Relaxed structures from a DFT study of Mo(cyclo[C(CHCH3)CHCHCHCHCH])(PhEt) adsorbed on Mo(321)

They can include metastable forms and reference structures, such as a clean host or a free molecule. Learned potentials proposed many of the starting structures, and made any amorphous part.

A slab (C16H19Mo100), relaxed in rev-vdW-DF2 with the first 45 atoms held:
135
Lattice="13.6343 0 0 -5.9991 12.2436 0 0 0 25" pbc="T T F"
Mo 0 0 6
Mo 2.363 1.36 6
Mo 4.727 2.721 6
Mo 7.09 4.081 6
Mo 9.453 5.442 6
Mo -1.818 6.802 6
Mo 0.545 8.162 6
Mo 2.909 9.523 6
Mo 5.272 10.883 6
Mo 9.271 0.291 6.841
Mo 11.635 1.652 6.841
Mo 0.364 3.012 6.841
Mo 2.727 4.373 6.841
Mo 5.09 5.733 6.841
Mo 7.453 7.093 6.841
Mo -3.818 8.454 6.841
Mo -1.454 9.814 6.841
Mo 0.909 11.175 6.841
Mo 4.908 0.583 7.683
Mo 7.272 1.943 7.683
Mo 9.635 3.304 7.683
Mo -1.636 4.664 7.683
Mo 0.727 6.025 7.683
Mo 3.09 7.385 7.683
Mo 5.454 8.745 7.683
Mo 7.817 10.106 7.683
Mo -3.454 11.466 7.683
Mo 0.545 0.875 8.525
Mo 2.909 2.235 8.525
Mo 5.272 3.595 8.525
Mo 7.635 4.956 8.525
Mo 9.998 6.316 8.525
Mo -1.272 7.677 8.525
Mo 1.091 9.037 8.525
Mo 3.454 10.397 8.525
Mo 5.817 11.758 8.525
Mo 9.817 1.166 9.366
Mo 12.18 2.526 9.366
Mo 0.909 3.887 9.366
Mo 3.272 5.247 9.366
Mo 5.636 6.608 9.366
Mo 7.999 7.968 9.366
Mo -3.272 9.328 9.366
Mo -0.909 10.689 9.366
Mo 1.454 12.049 9.366
Mo 3.098 0.107 10.221
Mo 5.45 1.472 10.22
Mo 7.815 2.837 10.209
Mo 10.19 4.19 10.192
Mo -1.074 5.553 10.216
Mo 1.276 6.916 10.215
Mo 3.639 8.277 10.215
Mo 6.011 9.64 10.218
Mo -5.266 11.001 10.22
Mo 12.396 0.414 11.07
Mo 1.134 1.774 11.076
Mo 3.482 3.144 11.061
Mo 5.848 4.505 11.056
Mo 8.209 5.863 11.064
Mo -3.053 7.234 11.057
Mo -0.721 8.577 11.105
Mo 1.648 9.94 11.075
Mo 4.025 11.294 11.062
Mo 10.363 2.052 11.84
Mo 8.015 0.703 11.892
Mo -0.9 3.399 11.9
Mo 1.462 4.784 11.935
Mo 3.846 6.16 11.897
Mo 6.201 7.513 11.896
Mo 8.586 8.851 11.909
Mo -2.726 10.249 11.888
Mo -0.34 11.601 11.914
Mo 8.377 3.694 12.742
Mo 10.722 5.062 12.68
Mo 3.637 1.009 12.806
Mo 6.02 2.344 12.773
Mo -0.502 6.445 12.773
Mo 1.832 7.785 12.791
Mo 4.202 9.151 12.769
Mo 6.578 10.499 12.757
Mo -4.708 11.87 12.772
Mo 4.513 12.122 13.445
Mo 12.867 1.242 13.481
Mo 1.673 2.62 13.528
Mo 4.01 3.994 13.465
Mo 6.356 5.324 13.479
Mo 8.697 6.68 13.493
Mo 2.16 10.766 13.484
Mo -0.167 9.459 13.575
Mo -2.555 8.016 13.684
Mo 6.231 0.217 14.235
Mo 8.546 1.516 14.233
Mo 2.077 5.649 14.249
Mo 4.389 6.978 14.233
Mo 6.718 8.308 14.222
Mo 10.844 2.865 14.281
Mo -4.573 9.73 14.32
Mo -2.175 11.137 14.277
Mo -0.354 4.289 14.371
Mo -2.382 5.636 15.075
H 1.376 2.151 15.74
C -0.769 8.727 15.727
C -2.001 7.93 15.845
C 1.069 3.211 15.915
H 0.172 8.178 15.853
H 12.79 1.177 16.012
C -3.264 8.642 16.01
C 12.365 2.196 16.051
C -0.8 10.116 16.123
H 8.18 10.524 16.177
C -0.33 3.283 16.339
C -3.294 10.096 16.261
C 10.98 2.326 16.428
H 0.14 10.586 16.431
H 3.128 3.622 16.477
H -1.896 7.052 16.535
H 9.569 8.056 16.474
C -2.024 10.772 16.468
H 1.839 0.466 16.643
H 2.098 5.066 16.597
H 10.411 1.444 16.729
C 10.475 3.661 16.662
C 2.114 3.957 16.735
C -0.855 4.535 16.826
H 9.421 3.759 16.931
C -4.576 10.602 16.901
H -1.985 11.706 17.031
C -2.261 4.713 17.088
H -0.155 5.251 17.263
C -4.534 12.03 17.422
H 0.464 0.125 17.727
H 8.765 9.903 17.707
H 1.966 3.805 17.821
H -2.58 5.419 17.862
H -3.873 12.108 18.298

A slab (C16H19Mo100), relaxed in rev-vdW-DF2 with the first 45 atoms held:
135
Lattice="13.6343 0 0 -5.9991 12.2436 0 0 0 25" pbc="T T F"
Mo 0 0 6
Mo 2.363 1.36 6
Mo 4.727 2.721 6
Mo 7.09 4.081 6
Mo 9.453 5.442 6
Mo -1.818 6.802 6
Mo 0.545 8.162 6
Mo 2.909 9.523 6
Mo 5.272 10.883 6
Mo 9.271 0.291 6.841
Mo 11.635 1.652 6.841
Mo 0.364 3.012 6.841
Mo 2.727 4.373 6.841
Mo 5.09 5.733 6.841
Mo 7.453 7.093 6.841
Mo -3.818 8.454 6.841
Mo -1.454 9.814 6.841
Mo 0.909 11.175 6.841
Mo 4.908 0.583 7.683
Mo 7.272 1.943 7.683
Mo 9.635 3.304 7.683
Mo -1.636 4.664 7.683
Mo 0.727 6.025 7.683
Mo 3.09 7.385 7.683
Mo 5.454 8.745 7.683
Mo 7.817 10.106 7.683
Mo -3.454 11.466 7.683
Mo 0.545 0.875 8.525
Mo 2.909 2.235 8.525
Mo 5.272 3.595 8.525
Mo 7.635 4.956 8.525
Mo 9.998 6.316 8.525
Mo -1.272 7.677 8.525
Mo 1.091 9.037 8.525
Mo 3.454 10.397 8.525
Mo 5.817 11.758 8.525
Mo 9.817 1.166 9.366
Mo 12.18 2.526 9.366
Mo 0.909 3.887 9.366
Mo 3.272 5.247 9.366
Mo 5.636 6.608 9.366
Mo 7.999 7.968 9.366
Mo -3.272 9.328 9.366
Mo -0.909 10.689 9.366
Mo 1.454 12.049 9.366
Mo 3.106 0.113 10.216
Mo 5.459 1.477 10.223
Mo 7.819 2.838 10.217
Mo 10.189 4.2 10.213
Mo -1.089 5.565 10.22
Mo 1.279 6.909 10.216
Mo 3.639 8.276 10.215
Mo 6 9.637 10.215
Mo -5.268 10.981 10.183
Mo 1.113 1.792 11.039
Mo 12.393 0.412 11.069
Mo 3.457 3.134 11.102
Mo 5.837 4.499 11.068
Mo 8.21 5.855 11.069
Mo -3.052 7.217 11.066
Mo -0.692 8.585 11.069
Mo 1.664 9.945 11.055
Mo 4.033 11.299 11.065
Mo 8.029 0.719 11.891
Mo 10.378 2.069 11.896
Mo -0.877 3.405 11.887
Mo 1.441 4.794 11.879
Mo 3.83 6.142 11.918
Mo 6.189 7.504 11.899
Mo 8.552 8.852 11.857
Mo -2.735 10.196 11.91
Mo -0.364 11.586 11.945
Mo -4.706 11.855 12.686
Mo 3.656 1.037 12.78
Mo 6.008 2.347 12.797
Mo 8.377 3.71 12.763
Mo 10.781 5.074 12.761
Mo -0.528 6.443 12.765
Mo 1.81 7.812 12.776
Mo 4.188 9.134 12.77
Mo 6.574 10.485 12.769
Mo 8.684 6.691 13.436
Mo 12.857 1.253 13.479
Mo 4.024 3.999 13.509
Mo 6.329 5.325 13.492
Mo -2.558 8.092 13.524
Mo -0.169 9.405 13.474
Mo 2.165 10.78 13.471
Mo 4.521 12.107 13.482
Mo 1.595 2.603 13.688
Mo 8.574 1.514 14.225
Mo 10.894 2.887 14.224
Mo 4.372 6.98 14.24
Mo 6.713 8.311 14.243
Mo 6.266 0.147 14.282
Mo 1.988 5.608 14.269
Mo -0.433 4.242 14.355
Mo -4.61 9.585 14.407
Mo -2.168 11.196 14.444
Mo 1.732 0.128 14.989
C 2.808 3.664 15.699
H 3.893 3.437 15.792
C 1.924 2.477 15.875
C -3.036 8.464 15.898
C -1.792 9.271 15.915
H -2.915 7.373 15.967
H -0.834 8.731 15.951
C 0.535 2.76 16.196
H 1.521 7.987 16.189
C 2.405 4.924 16.342
H 0.285 10.93 16.297
C -0.671 11.494 16.317
H 2.406 1.636 16.43
H -0.119 1.919 16.451
C 0.08 4.068 16.521
C -4.246 8.993 16.511
C -1.817 10.596 16.491
C 1.014 5.183 16.558
H 6.253 1.163 16.817
H 3.167 5.523 16.846
C -4.325 10.404 16.761
C -3.106 11.205 16.78
H -0.885 4.176 17.03
H -0.481 6.638 17.013
H 8.665 8.31 16.956
H 4.509 1.136 17.084
C 5.416 0.521 17.152
C 1.416 7.652 17.235
C 0.548 6.401 17.335
H -5.19 10.768 17.323
H -3.074 12.061 17.459
H 2.43 7.488 17.633
H 0.971 8.474 17.817
H 5.606 0.288 18.216
H 0.467 6.101 18.399

A slab (C16H19Mo100), relaxed in rev-vdW-DF2 with the first 45 atoms held:
135
Lattice="13.6343 0 0 -5.9991 12.2436 0 0 0 25" pbc="T T F"
Mo 0 0 6
Mo 2.363 1.36 6
Mo 4.727 2.721 6
Mo 7.09 4.081 6
Mo 9.453 5.442 6
Mo -1.818 6.802 6
Mo 0.545 8.162 6
Mo 2.909 9.523 6
Mo 5.272 10.883 6
Mo 9.271 0.291 6.841
Mo 11.635 1.652 6.841
Mo 0.364 3.012 6.841
Mo 2.727 4.373 6.841
Mo 5.09 5.733 6.841
Mo 7.453 7.093 6.841
Mo -3.818 8.454 6.841
Mo -1.454 9.814 6.841
Mo 0.909 11.175 6.841
Mo 4.908 0.583 7.683
Mo 7.272 1.943 7.683
Mo 9.635 3.304 7.683
Mo -1.636 4.664 7.683
Mo 0.727 6.025 7.683
Mo 3.09 7.385 7.683
Mo 5.454 8.745 7.683
Mo 7.817 10.106 7.683
Mo -3.454 11.466 7.683
Mo 0.545 0.875 8.525
Mo 2.909 2.235 8.525
Mo 5.272 3.595 8.525
Mo 7.635 4.956 8.525
Mo 9.998 6.316 8.525
Mo -1.272 7.677 8.525
Mo 1.091 9.037 8.525
Mo 3.454 10.397 8.525
Mo 5.817 11.758 8.525
Mo 9.817 1.166 9.366
Mo 12.18 2.526 9.366
Mo 0.909 3.887 9.366
Mo 3.272 5.247 9.366
Mo 5.636 6.608 9.366
Mo 7.999 7.968 9.366
Mo -3.272 9.328 9.366
Mo -0.909 10.689 9.366
Mo 1.454 12.049 9.366
Mo 3.099 0.103 10.209
Mo 5.455 1.472 10.215
Mo 7.817 2.836 10.215
Mo 10.186 4.191 10.199
Mo -1.08 5.56 10.213
Mo 1.274 6.92 10.218
Mo 3.639 8.282 10.22
Mo 6.006 9.637 10.215
Mo -5.27 11 10.214
Mo 12.39 0.431 11.068
Mo 1.127 1.781 11.059
Mo 3.491 3.141 11.056
Mo 5.846 4.503 11.07
Mo 8.204 5.866 11.07
Mo -3.058 7.225 11.056
Mo -0.724 8.579 11.106
Mo 1.657 9.942 11.073
Mo 4.028 11.294 11.068
Mo 7.996 0.689 11.886
Mo 10.349 2.053 11.868
Mo -0.897 3.418 11.902
Mo 1.483 4.794 11.909
Mo 3.836 6.155 11.902
Mo 6.184 7.502 11.885
Mo 8.568 8.835 11.897
Mo -2.738 10.228 11.876
Mo -0.355 11.588 11.926
Mo 8.367 3.683 12.747
Mo 10.712 5.049 12.681
Mo 6.587 10.498 12.744
Mo 3.623 1.01 12.777
Mo 6.01 2.324 12.774
Mo -0.51 6.437 12.809
Mo 1.823 7.795 12.785
Mo 4.208 9.147 12.766
Mo -4.707 11.878 12.759
Mo 12.892 1.264 13.472
Mo 1.643 2.594 13.486
Mo 3.971 3.96 13.484
Mo 6.335 5.334 13.469
Mo 8.686 6.714 13.495
Mo -0.167 9.436 13.521
Mo 2.149 10.783 13.482
Mo 4.537 12.155 13.455
Mo -2.539 7.993 13.695
Mo 6.195 0.185 14.249
Mo 4.355 6.962 14.218
Mo 8.524 1.55 14.265
Mo 10.826 2.869 14.339
Mo -0.297 4.29 14.265
Mo 2.042 5.606 14.252
Mo 6.717 8.346 14.327
Mo -4.631 9.699 14.331
Mo -2.207 11.043 14.272
Mo -2.329 5.582 15.111
C -1.455 9.128 15.773
H 4.957 11.662 15.813
C -2.306 7.918 15.909
H -0.373 8.944 15.921
C -3.722 8.15 16.144
H 8.521 4.321 16.285
H 9.28 7.273 16.304
H 6.98 7.518 16.3
C -1.955 10.386 16.333
C 11.31 2.307 16.444
C 9.906 2.63 16.377
C -1.442 3.492 16.444
C 7.895 9.578 16.362
C -3.395 10.575 16.372
H 12.868 0.84 16.548
H -0.36 3.253 16.477
C 9.565 4.047 16.456
H -1.794 7.106 16.491
C -4.286 9.421 16.452
H 7.542 10.588 16.596
H 9.131 1.894 16.665
H -3.777 11.518 16.776
C 6.975 8.494 16.886
H 5.93 8.841 16.934
H -1.293 11.007 16.942
C 5.011 12.016 16.865
C 11.873 1.02 17.003
C -1.839 4.693 17.158
C 10.406 4.967 17.154
H 3.981 12.171 17.219
H 5.439 11.186 17.447
H 9.977 5.812 17.695
H -1.116 5.25 17.755
H 7.254 8.145 17.897
H 12.065 1.192 18.082
